Relaxed crystal structures

Y4CuTe3 (Cmcm), relaxed in r2SCAN:
{"group": "Cmcm", "cell": {"a": 4.192, "b": 48.478, "c": 4.323}, "sites": [["Y", "4c", 0, 0.027, 0.25], ["Te", "4c", 0, 0.0914, 0.25], ["Y", "4c", 0, 0.1577, 0.25], ["Te", "4c", 0, 0.2218, 0.25], ["Y", "4c", 0, 0.2906, 0.25], ["Te", "4c", 0, 0.3542, 0.25], ["Y", "4c", 0, 0.4252, 0.25], ["Cu", "4c", 0, 0.4844, 0.25]]}

Ag3CuS2 (I41/a), relaxed in r2SCANh:
{"group": "I4_1/a", "origin": 2, "cell": {"a": 9.2, "c": 10.951}, "sites": [["Ag", "8c", 0, 0, 0], ["Ag", "16f", 0.1445, 0.0061, 0.5763], ["Cu", "8e", 0, 0.25, 0.4703], ["S", "16f", 0.0125, 0.484, 0.7777]]}
